Relaxed structures: amorphous Si86Al9Mg5 oxide

A learned potential made each cell by melting and quenching, and set its density. DFT then relaxed only the atoms.

A cell of the glass (Al2Mg2O53Si24), relaxed in r2SCAN:
81
Lattice="10.6641 0 0 0 10.6641 0 0 0 10.6641" pbc="T T T"
Si 4.853 5.087 0.05
O 7.498 0.222 0.256
O 5.196 6.691 0.41
Si 5.048 8.338 0.403
O 9.379 9.038 0.438
O 0.852 5.102 0.502
Mg 10.252 6.492 0.655
Si 7.837 9.405 0.752
O 10.477 0.831 0.899
O 5.202 1.281 0.853
O 2.62 7.751 1.298
O 5.231 4.321 1.438
O 4.933 9.381 1.618
Si 4.899 0.301 2.108
O 0.162 7.36 2.236
O 7.63 9.197 2.334
Si 10.181 1.517 2.376
O 9.749 3.085 2.59
O 7.617 4.63 2.645
Si 1.572 7.963 2.554
O 3.456 0.653 2.703
O 1.44 9.575 2.782
O 8.85 0.766 2.894
Si 5.983 4.586 2.855
O 6.124 0.477 3.168
O 0.889 1.353 3.231
Si 7.614 10.501 3.314
Si 2.055 0.24 3.426
O 5.496 6.06 3.404
Si 8.848 4.022 3.576
O 2.491 7.444 3.777
O 5.664 3.487 4.046
O 9.705 5.236 4.255
O 8.094 3.239 4.808
O 7.889 10.094 4.815
O 2.411 0.053 4.984
Si 5.474 6.344 5.005
Si 2.521 7.046 5.323
Si 6.626 3.646 5.411
O 6.239 7.693 5.507
O 1.285 6.061 5.567
O 3.966 6.329 5.588
O 6.464 5.248 5.661
Si 10.522 5.331 5.677
O 10.642 3.847 6.224
O 2.426 8.37 6.255
Si 2.464 9.981 6.412
Si 8 10.328 6.385
O 9.288 0.535 6.761
O 6.541 0.187 6.891
O 6.402 3.083 6.896
O 9.721 6.228 6.851
Si 6.851 7.895 6.99
O 8.164 8.825 6.998
O 3.865 10.399 7.134
O 1.182 10.456 7.264
Si 10.528 0.544 7.829
Si 5.328 10.195 7.766
Al 10.62 3.618 7.921
O 7.311 6.573 7.855
O 5.685 8.591 7.879
Si 8.841 5.92 8.156
O 0.163 2.006 8.339
O 8.674 4.27 8.271
Al 6.929 3.609 8.49
O 1.132 4.667 8.6
O 9.986 10.407 9.12
O 5.413 0.159 9.239
O 6.867 2.343 9.623
O 6.031 4.86 9.567
O 1.797 6.992 9.583
O 8.988 6.449 9.69
Si 1.769 5.331 9.913
Mg 6.973 6.634 9.863
O 3.872 8.658 9.991
O 3.372 4.899 10.161
Si 6.247 1.065 10.288
Si 2.347 8.233 10.446
O 1.302 9.474 10.485
O 6.712 8.454 10.634
Si 10.5 10.163 10.615

A cell of the glass (Al2MgO52Si24), relaxed in r2SCAN:
79
Lattice="10.596 0 0 0 10.596 0 0 0 10.596" pbc="T T T"
Si 0.219 5.179 0.002
O 7.114 4.455 0.146
O 7.73 7.127 0.333
O 5.431 8.199 0.282
Si 3.895 8.622 0.358
O 7.485 9.898 0.371
Si 6.928 8.443 0.831
O 3.764 10.225 0.776
O 9.798 0.361 0.877
Si 8.206 0.682 0.868
Mg 4.204 3.977 1.072
O 5.713 2.594 1.235
O 2.29 3.405 1.447
O 0.027 4.681 1.541
O 2.956 8.186 1.66
O 4.846 5.331 2.191
Si 2.995 9.754 2.175
O 7.671 1.295 2.318
Si 0.993 3.742 2.436
O 6.982 8.589 2.431
O 1.672 10.582 2.497
O 0.409 2.288 2.746
Si 6.384 2.237 2.779
O 3.965 9.729 3.429
O 6.484 3.72 3.479
Si 0.909 0.971 3.565
Si 5.603 5.187 3.569
O 5.466 1.248 3.708
O 1.343 4.544 3.78
O 6.544 6.56 3.941
Si 6.936 8.144 3.965
O 10.21 0.203 4.055
O 9.879 6.182 4.272
Si 4.915 10.484 4.463
O 8.477 8.474 4.612
O 1.987 1.471 4.699
O 6.122 9.373 4.741
O 4.562 5.055 4.828
Si 0.188 4.947 4.855
O 9.799 3.699 5.021
Al 8.857 0.153 5.082
O 8.038 1.711 5.257
Si 9.512 7.36 5.332
O 3.989 0.183 5.761
O 0.41 7.882 5.781
Si 8.764 2.95 6.03
Si 2.668 1.119 6.175
O 0.909 5.415 6.238
Si 4.399 5.728 6.311
O 3.117 6.828 6.273
O 5.939 6.304 6.524
O 8.594 6.692 6.495
O 7.77 4.149 6.614
Si 1.501 6.906 6.593
O 9.404 10.265 6.622
O 1.355 0.517 6.976
Si 7.383 5.715 7.007
O 3.32 2.201 7.148
O 9.78 2.247 7.116
Si 10.36 0.724 7.366
O 4.137 4.739 7.527
O 1.217 7.397 8.108
Al 4.213 3.186 8.269
O 7.267 5.91 8.6
O 10.175 0.464 8.936
O 5.77 2.862 9.067
Si 1.536 7.821 9.628
O 3.147 8.066 9.648
O 3.405 3.196 9.884
O 0.887 3.887 9.854
O 9.41 5.437 9.913
Si 7.845 5.748 10.074
O 0.872 9.208 10.209
Si 0.321 0.152 10.304
O 7.844 1.868 10.412
Si 6.625 2.928 10.402
O 1.482 1.309 10.476
Si 1.955 2.842 10.465
O 1.11 6.531 10.531

A cell of the glass (Al4MgO53Si23), relaxed in r2SCAN:
81
Lattice="10.6333 0 0 0 10.6333 0 0 0 10.6333" pbc="T T T"
O 6.488 4.173 0.611
O 0.605 6.508 0.695
O 5.535 7.84 0.799
O 8.749 5.533 1.002
O 3.288 6.566 1.036
Si 9.663 6.87 1.012
Si 2.613 3.263 1.509
O 4.204 3.426 1.685
Si 1.832 6.221 1.686
Si 5.619 4.157 1.949
Si 4.63 7.013 1.857
O 1.868 4.617 2.013
O 2.083 1.95 2.275
O 5.369 5.695 2.435
O 9.58 7.445 2.484
O 2.425 9.954 2.757
O 6.43 3.266 3.041
O 1.734 7.261 2.966
O 4.197 7.998 3.08
Si 2.115 0.798 3.403
Si 2.686 8.496 3.448
O 0.686 0.753 4.118
Al 9.698 7.492 4.237
O 3.367 1.226 4.387
O 9.887 9.19 4.53
Si 6.511 3.042 4.624
O 6.047 1.367 4.978
O 8.187 6.944 4.958
O 2.496 8.807 5.036
O 5.33 3.995 5.213
Si 10.375 10.54 5.163
O 8.908 0.808 5.339
O 7.922 3.256 5.275
O 0.127 6.709 5.424
O 6.833 9.043 5.521
Si 4.452 1.101 5.559
Al 7.293 0.062 5.713
O 2.676 3.982 5.847
O 0.178 3.145 5.881
Al 9.245 2.482 6.09
Si 7.427 7.677 6.115
O 4.456 10.23 6.105
Si 3.409 8.998 6.342
Si 4.191 3.836 6.352
O 4.119 7.558 6.518
O 0.397 10.574 6.594
O 4.313 2.237 6.701
Si 1.337 3.776 6.765
O 6.415 6.397 6.78
Si 10.483 6.234 6.923
O 9.12 5.381 7.121
O 7.038 0.28 7.386
O 1.032 5.215 7.423
O 4.421 4.999 7.492
Si 4.912 6.552 7.483
O 8.043 7.983 7.617
Al 7.551 5.169 7.736
O 2.709 9.442 7.737
O 9.27 2.039 7.851
O 7.092 3.472 7.917
O 1.718 2.733 8.01
O 10.49 7.501 8.033
Mg 10.475 0.484 8.27
Si 8.068 2.577 8.842
Si 9.203 8.155 8.76
O 4.974 7.248 8.928
O 9.02 9.845 8.902
Si 7.436 10.485 8.858
O 3.73 1.146 9.033
Si 2.997 10.303 9.067
Si 2.35 2.007 9.284
O 1.53 0.483 9.448
O 7.391 5.761 9.355
O 6.423 9.431 9.549
O 7.518 1.261 9.654
O 8.692 3.532 9.99
Si 5.205 8.461 9.984
O 3.817 9.348 10.07
O 9.18 7.762 10.334
O 2.315 2.964 10.557
Si 7.823 4.795 10.56

A cell of the glass (Al2Mg2O53Si24), relaxed in r2SCAN:
81
Lattice="10.6641 0 0 0 10.6641 0 0 0 10.6641" pbc="T T T"
O 0.857 6.252 0.006
Mg 5.109 8.131 0.278
Si 1.96 9.15 0.315
O 2.981 7.851 0.507
Al 7.674 5.688 0.57
O 0.416 8.685 0.565
O 0.464 2.875 0.794
O 8.985 6.862 0.784
O 5.345 10.255 0.806
O 7.15 1.66 0.911
O 5.852 6.303 0.914
O 3.233 5.421 1.034
Si 4.809 5.023 1.149
O 2.649 10.312 1.213
O 7.598 4.244 1.531
Si 4.118 0.021 1.907
O 4.274 1.643 1.967
Si 7.618 2.736 2.066
Si 10.62 3.17 2.321
O 9.166 2.422 2.54
O 4.828 4.273 2.567
O 10.38 4.746 2.739
Si 4.87 2.728 3.048
O 6.475 2.466 3.249
O 4.337 9.883 3.241
O 1.168 2.643 3.292
O 10.637 7.201 3.93
Si 10.098 5.687 4.038
O 3.786 2.601 4.261
O 8.514 5.774 4.44
Si 2.2 2.314 4.504
O 2.015 0.734 4.875
Mg 3.705 9.182 4.88
O 0.105 9.645 4.885
O 2.238 8.079 5.021
Si 0.67 8.118 5.101
O 0.224 5.088 5.309
O 6.144 6.403 5.452
Si 0.733 0.173 5.749
O 1.762 3.092 5.849
Si 7.726 6.113 5.809
O 10.245 1.231 6.085
Si 0.665 4.107 6.477
O 0.116 7.798 6.624
O 4.682 8.231 6.589
O 3.77 5.681 6.679
Si 5.096 6.62 6.683
O 8.281 7.355 6.704
O 7.777 4.865 6.834
O 10.009 3.464 7.139
O 6.363 10.096 7.249
O 1.325 10.444 7.195
Si 9.629 1.918 7.433
O 8.095 1.397 7.497
Si 9.485 8.064 7.552
O 1.466 4.822 7.684
O 3.82 10.467 7.684
Si 5.022 9.361 7.8
O 8.945 9.592 7.77
Si 3.033 5.039 7.984
O 5.868 6.171 8.038
Si 7.688 10.585 8.039
Si 6.983 4.967 8.246
Si 2.366 0.008 8.398
O 6.251 3.526 8.352
O 3.672 3.63 8.504
O 10.195 1.638 8.917
O 9.855 7.554 9.05
O 3.086 6.123 9.193
O 5.156 8.655 9.178
O 2.169 1.351 9.289
Si 5.015 3.132 9.29
O 2.082 9.449 9.412
O 7.799 5.301 9.555
O 7.298 10.62 9.632
O 5.182 1.57 9.707
Al 0.763 2.051 9.993
Si 6.261 0.729 10.606
Si 10.27 7.343 10.612
O 5.118 3.959 10.662
Si 2.456 6.354 10.656

A cell of the glass (Al2MgO52Si24), relaxed in r2SCAN:
79
Lattice="10.596 0 0 0 10.596 0 0 0 10.596" pbc="T T T"
O 9.6 4.71 0.225
O 5.106 7.437 0.342
Si 9.964 8.863 0.301
O 5.68 2.734 0.654
O 3.074 2.527 0.842
O 8.994 2.057 0.886
Si 10.09 3.256 0.876
Si 4.284 8.656 0.985
Si 8.172 0.669 1.086
O 9.054 9.909 1.136
O 0.613 8.435 1.215
Si 4.426 2.717 1.697
O 3.081 7.996 1.861
O 5.259 9.536 1.943
O 7.238 0.708 2.408
O 10.525 3.36 2.433
O 4.255 4.085 2.531
Si 1.623 8.331 2.482
O 4.654 1.412 2.629
Si 5.734 0.218 2.804
O 1.788 9.838 3.092
O 1.105 7.202 3.546
O 6.214 5.548 3.611
O 9.316 5.916 3.841
O 1.607 1.905 3.86
Si 4.886 4.76 3.88
Si 0.479 3.115 3.954
Si 1.57 0.315 4.272
O 0.946 4.6 4.437
Si 0.191 6.087 4.373
O 5.812 10.428 4.366
O 3.791 5.728 4.674
Mg 7.667 5.775 4.715
O 5.173 3.431 4.814
O 0.075 10.591 4.823
O 10.028 2.501 5.099
O 8.188 0.633 5.295
O 2.633 0.014 5.467
Si 6.682 0.208 5.666
Si 9.703 0.983 5.659
O 0.039 6.6 5.966
Si 3.89 6.656 5.992
O 3.075 8.055 5.992
O 5.459 7.067 6.156
Si 5.656 3.069 6.291
O 6.047 1.501 6.407
O 7.96 6.937 6.411
O 6.74 9.431 6.523
Si 2.716 9.498 6.646
O 6.8 4.168 6.767
Si 6.629 7.88 6.924
Si 9.521 7.019 7.043
O 9.974 0.607 7.251
O 4.411 3.307 7.324
O 3.341 5.78 7.277
O 9.501 8.578 7.427
O 1.318 9.391 7.428
O 3.765 9.966 7.788
Si 10.449 9.787 7.934
Si 3.825 4.533 8.187
O 9.645 6.055 8.373
Al 6.772 4.353 8.522
O 6.434 7.769 8.487
O 5.167 5.144 8.986
O 7.046 2.786 9.068
Si 3.687 0.146 9.219
O 2.728 3.9 9.185
O 4.955 1.126 9.284
O 2.402 1.172 9.291
O 10.394 9.684 9.552
O 7.46 5.613 9.66
Al 5.93 6.667 9.69
Si 9.071 5.956 9.915
Si 6.211 1.812 10.004
Si 2.234 2.599 10.074
O 7.152 0.571 10.437
O 3.673 9.659 10.427
O 0.693 2.814 10.479
O 9.198 7.44 10.554

A cell of the glass (Al2Mg2O53Si24), relaxed in r2SCAN:
81
Lattice="10.6641 0 0 0 10.6641 0 0 0 10.6641" pbc="T T T"
O 10.388 1.217 0.321
O 6.939 2.495 0.446
Si 9.166 0.139 0.494
O 4.185 0.946 0.531
O 9.789 9.317 0.632
O 1.261 7.949 0.68
Si 3.292 5.21 0.846
O 3.504 6.837 0.93
Mg 7.285 4.079 1.566
O 8.014 6.248 1.598
Si 0.173 8.617 1.638
O 8.416 0.374 1.911
Si 4.44 0.469 2.051
O 3.288 4.333 2.221
O 3.534 9.786 2.264
O 5.917 10.619 2.377
O 10.036 7.559 2.564
O 0.942 9.658 2.625
Si 8.463 7.239 2.837
O 4.093 1.789 2.897
O 7.646 8.659 2.85
Si 7.384 10.263 2.893
Si 2.39 9.361 3.311
Si 3.573 3.232 3.423
O 7.212 3.564 3.365
O 2.333 7.822 3.888
O 2.224 2.926 4.267
O 8.301 6.567 4.313
O 7.499 0.12 4.448
O 4.754 3.82 4.373
O 2.753 10.327 4.542
Si 6.351 3.657 4.667
O 0.701 6.216 5.448
Si 1.798 7.434 5.394
O 6.498 2.322 5.714
O 6.78 4.873 5.659
Si 7.015 0.76 5.833
Si 1.908 2.489 5.83
Si 7.953 5.974 5.792
O 1.138 8.85 5.962
Si 2.057 10.209 5.996
O 1.28 0.964 6.095
O 0.701 3.566 6.207
O 2.965 6.893 6.342
O 5.61 0.163 6.447
Si 0.196 5.066 6.484
O 9.254 5.239 6.489
O 3.239 2.494 6.661
O 7.399 7.121 6.803
O 8.114 0.532 7.007
O 3.266 9.79 7.023
Mg 4.927 2.241 7.326
Si 4.78 9.951 7.551
Al 2.669 6.143 7.854
O 0.921 5.407 8.014
O 5.664 8.698 8.032
O 3.566 4.721 8.211
Si 6.655 7.378 8.24
Si 8.722 1.029 8.432
O 10.342 1.036 8.391
O 5.64 6.158 8.573
O 4.539 0.438 8.723
O 8.158 2.532 8.656
O 5.774 3.438 8.739
Si 4.898 4.821 9.06
O 2.562 7.228 9.145
O 7.718 7.448 9.44
O 0.489 3.244 9.486
O 2.045 1.015 9.63
Si 0.543 1.639 9.634
Si 7.143 3.209 9.727
Si 0.643 4.843 9.662
O 8.309 0.155 9.756
Si 3.442 0.252 9.965
O 7.539 4.716 10.183
O 10.063 5.682 10.164
O 3.273 9.347 10.273
Al 8.415 6.204 10.458
Si 2.679 7.859 10.587
O 4.599 4.72 10.658
O 1.916 4.972 10.662
